Relaxed surfaces of Mn3TeO6 (R3)

Miller indices refer to the conventional cell with roughly a = 5.4 Å, c = 14.1 Å. A slab's termination, or an adsorbate's site, needn't be the most stable one. Unless it was free, the lattice is the bulk crystal's, which may come from another functional.

A (0001) slab (9 Mn, 18 O and 3 Te atoms, net moment 15 μB), relaxed in r2SCAN+U with the first 10 atoms held:
30
Lattice="5.3637 0 0 -2.6818 4.6451 0 0 0 27.5007" pbc="T T F"
Mn 0 3.097 11.829
O 1.709 0.216 12.504
O 4.322 1.373 12.504
O 2.014 3.057 12.504
Te 2.682 1.548 13.502
Mn 0 0 14.064
O 3.387 0.2 14.731
O 1.161 1.612 14.731
O 3.497 2.833 14.731
Mn 0 3.097 15.672
Mn 0 0 7.57
O -0.9 1.757 7.817
O 1.61 2.987 7.817
O -0.71 4.546 7.817
Te 0 3.097 8.833
Mn 2.682 1.548 9.09
O 0.74 1.748 10.045
O -1.538 3.13 10.045
O 0.798 4.412 10.045
Mn 0 0 10.952
Mn 2.682 1.548 16.452
O -0.714 1.478 17.265
O 1.758 3.288 17.265
O -1.045 4.524 17.265
Te 0 0 18.305
Mn 0 3.097 18.667
O 0.761 1.349 19.469
O -1.894 3.311 19.469
O 1.133 4.629 19.469
Mn 2.682 1.548 19.78

A (01-12) slab (9 Mn, 18 O and 3 Te atoms, net moment 14.4 μB), relaxed in r2SCAN+U with the first 10 atoms held:
30
Lattice="5.3637 0 0 0 5.619 0 0 0 24.5026" pbc="T T F"
O 1.64 1.279 11.016
O 0.815 3.942 11.024
Mn 2.682 4.873 11.323
Te 0 2.209 11.419
O 4.391 0.642 11.981
O 3.843 3.269 12.043
Mn 2.682 1.824 13.021
Mn 0 4.725 13.081
O 0.705 2.491 13.222
O 2.014 5.266 13.487
O 3.95 0.891 7.188
O 4.636 3.679 7.317
Te 3.039 4.76 7.365
Mn 0.124 1.95 7.689
O 1.21 0.479 8.149
O 1.674 3.064 8.221
Mn 2.71 1.562 9.111
Mn 0.229 4.531 9.097
O 3.383 5.043 9.268
O 4.619 2.164 9.672
O 4.317 4.364 14.807
O 3.436 1.428 14.891
Mn 0.06 2.206 15.199
Te 2.71 5.277 15.306
O 1.747 3.71 15.979
O 1.145 0.6 16.063
Mn 5.349 4.646 16.715
Mn 2.974 2.163 16.893
O 3.589 5.602 17.016
O 4.778 2.932 17.12

A (11-23) slab (15 Mn, 30 O and 5 Te atoms, net moment 23 μB), relaxed in r2SCAN+U with the first 16 atoms held:
50
Lattice="5.619 0 0 2.56 8.9305 0 0 0 25.6408" pbc="T T F"
O 3.942 0.414 10.807
Te 2.209 0.978 11.517
Mn 4.384 6.797 11.796
O 0.642 1.61 12.445
O 2.207 7.196 12.505
Mn 4.873 3.435 12.594
O 3.269 2.076 12.739
O 6.898 4.507 12.77
O 5.051 8.491 12.835
Mn 4.725 0.256 13.014
O 3.942 5.247 13.135
Te 2.209 5.81 13.845
Mn 1.824 2.699 14.124
O 5.266 3.098 14.833
O 6.261 6.442 14.773
Mn 4.873 8.268 14.922
Mn 6.806 6.35 7.714
O 2.73 1.017 7.983
O 5.984 1.503 8.037
O 4.738 6.518 7.974
Mn 1.806 2.662 8.164
O 3.546 3.762 8.156
O 6.367 4.417 8.286
O 7.822 7.839 8.307
Mn 3.822 8.768 8.274
Mn 4.329 1.77 9.196
Te 4.617 4.989 9.17
O 3.146 5.673 10.207
O 2.164 2.426 10.278
Mn 7.419 7.528 10.315
O 5.001 3.56 10.429
O 5.822 6.054 10.387
O 3.843 8.614 10.442
Mn 1.571 4.36 10.709
O 2.497 4.393 15.145
O 3.274 6.906 15.084
O 4.325 0.406 15.161
Mn 4.745 5.063 15.239
O 1.369 1.129 15.421
Te 5.263 1.752 16.258
Mn 7.49 7.612 16.449
O 3.649 2.317 17.118
Mn 2.397 4.101 17.17
O 4.301 5.228 17.32
O 5.33 7.907 17.323
O 0.824 2.796 17.395
O 5.638 0.307 17.502
Mn 2.1 0.994 17.47
O 7.055 5.916 17.843
Te 5.317 6.348 18.392

A (10-17) slab (18 Mn, 36 O and 6 Te atoms, net moment 32 μB), relaxed in r2SCAN+U with the first 24 atoms held:
60
Lattice="5.3637 0 0 -2.6818 11.8092 0 0 0 26.0994" pbc="T T F"
Mn 0 2.991 11.059
O -1.042 4.842 11.123
Mn 2.682 1.234 11.22
O 0.705 11.066 11.389
O 1.709 5.904 11.582
Te 0 9.34 11.981
Mn 2.682 10.984 12.081
O 0.815 1.103 12.188
O -0.668 7.559 12.299
O 3.843 2.224 12.673
Mn 2.682 7.254 12.903
O 1.64 9.105 12.967
Mn 0 5.498 13.064
O 0.705 3.52 13.233
O -0.972 10.167 13.427
Te 0 1.794 13.826
Mn 2.682 3.438 13.925
O 3.497 5.366 14.032
O 4.696 0.013 14.143
O 1.161 6.487 14.517
Mn 0 11.518 14.747
O 1.64 1.559 14.812
Mn 2.682 9.761 14.908
O 3.387 7.783 15.078
O 3.682 1.57 7.301
O 0.88 2.64 7.661
Mn 0.007 4.319 7.941
Te -0.025 0.882 8.044
O 3.464 4.265 8.503
Mn 2.696 2.402 8.634
O 1.989 10.554 8.591
O 1.116 5.584 9.002
O 1.937 0.763 9.308
Mn 0.17 10.753 9.294
Mn 2.636 8.848 9.429
O 3.41 6.887 9.564
O 4.623 1.582 9.717
Te 2.683 5.171 10.063
Mn -0.014 6.722 10.312
O 0.794 8.63 10.346
O 2.015 3.333 10.355
O -1.495 9.807 10.809
O 4.342 2.65 15.223
Te 2.681 6.034 15.674
O 0.852 9.687 15.997
O 1.951 4.253 16.083
Mn -0.011 7.601 16.064
O -1.493 10.922 16.281
Mn -0.076 3.855 16.636
O -1.059 5.694 16.629
Mn 2.366 2.145 16.713
O 3.531 0.444 17.008
O 1.796 6.937 17.126
Te -0.049 10.531 17.542
O 0.526 2.039 17.572
Mn -0.036 0.274 17.832
Mn 2.606 8.619 17.903
O -0.735 8.788 17.921
O 1.652 10.369 18.479
O -1.137 11.481 18.772
